Relaxed crystal structures

Bi2MgO6 (P42/mnm), relaxed in r2SCANh:
{"group": "P4_2/mnm", "cell": {"a": 4.822, "c": 9.699}, "sites": [["Mg", "2a", 0, 0, 0], ["Bi", "4e", 0, 0, 0.3329], ["O", "4f", 0.3043, 0.3043, 0], ["O", "8j", 0.3068, 0.3068, 0.3337]]}

BiGaO4 (P2/c), relaxed in r2SCAN:
{"group": "P2/c", "cell": {"a": 4.701, "b": 5.674, "c": 5.158, "beta": 88.47}, "sites": [["Ga", "2f", 0.5, 0.6567, 0.25], ["Bi", "2e", 0, 0.1857, 0.25], ["O", "4g", 0.2407, 0.8891, 0.4099], ["O", "4g", 0.2782, 0.4043, 0.4368]]}

BiAlO4 (P2/c), relaxed in r2SCAN:
{"group": "P2/c", "cell": {"a": 4.62, "b": 5.585, "c": 5.054, "beta": 87.72}, "sites": [["Al", "2f", 0.5, 0.6496, 0.25], ["Bi", "2e", 0, 0.1888, 0.25], ["O", "4g", 0.2455, 0.8826, 0.4025], ["O", "4g", 0.285, 0.4062, 0.4411]]}

CaBi2O6 (P42/mnm), relaxed in r2SCAN:
{"group": "P4_2/mnm", "cell": {"a": 5.013, "c": 10.111}, "sites": [["Ca", "2a", 0, 0, 0], ["Bi", "4e", 0, 0, 0.3328], ["O", "4f", 0.3179, 0.3179, 0], ["O", "8j", 0.2979, 0.2979, 0.3214]]}

Bi2CdO6 (P-31m), relaxed in r2SCAN:
{"group": "P-31m", "cell": {"a": 5.539, "c": 4.78}, "sites": [["Cd", "1a", 0, 0, 0], ["Bi", "2d", "1/3", "2/3", 0.5], ["O", "6k", 0.3561, 0, 0.2637]]}

LiBiO3 (Pnna), relaxed in r2SCAN:
{"group": "Pnna", "cell": {"a": 5.441, "b": 5.021, "c": 8.934}, "sites": [["Li", "4c", 0.25, 0, 0.6968], ["Bi", "4c", 0.25, 0, 0.0952], ["O", "4d", 0.4267, 0.25, 0.25], ["O", "8e", 0.4202, 0.2131, 0.9149]]}

LiBi3O8 (P2), relaxed in r2SCAN:
{"group": "P2", "cell": {"a": 4.919, "b": 5.893, "c": 5.312, "beta": 91.56}, "sites": [["Bi", "1a", 0, 0.175, 0], ["Bi", "1b", 0, 0.826, 0.5], ["Li", "1c", 0.5, 0.686, 0], ["Bi", "1d", 0.5, 0.3587, 0.5], ["O", "2e", 0.2182, 0.9102, 0.1863], ["O", "2e", 0.2419, 0.1182, 0.6732], ["O", "2e", 0.2584, 0.4075, 0.1734], ["O", "2e", 0.2739, 0.6125, 0.6784]]}

LiBi3O8 (P21/c), relaxed in r2SCAN:
{"group": "P2_1/c", "cell": {"a": 5.92, "b": 4.921, "c": 10.891, "beta": 97.05}, "sites": [["Li", "2a", 0, 0, 0], ["Bi", "2d", 0.5, 0, 0.5], ["Bi", "4e", 0.2358, -0.0213, 0.7509], ["O", "4e", 0.2377, 0.3182, 0.0821], ["O", "4e", 0.4788, 0.2839, 0.8256], ["O", "4e", 0.7307, 0.2933, 0.5774], ["O", "4e", 0.9871, 0.3123, 0.3306]]}

Bi2MgO6 (P321), relaxed in r2SCAN:
{"group": "P321", "cell": {"a": 9.033, "c": 4.7}, "sites": [["Mg", "1a", 0, 0, 0], ["Mg", "2d", "1/3", "2/3", 0.4968], ["Bi", "3f", 0.305, 0, 0.5], ["Bi", "3e", 0.6405, 0, 0], ["O", "6g", 0.0941, 0.8756, 0.2323], ["O", "6g", 0.1144, 0.5386, 0.2595], ["O", "6g", 0.2268, 0.4472, 0.7357]]}
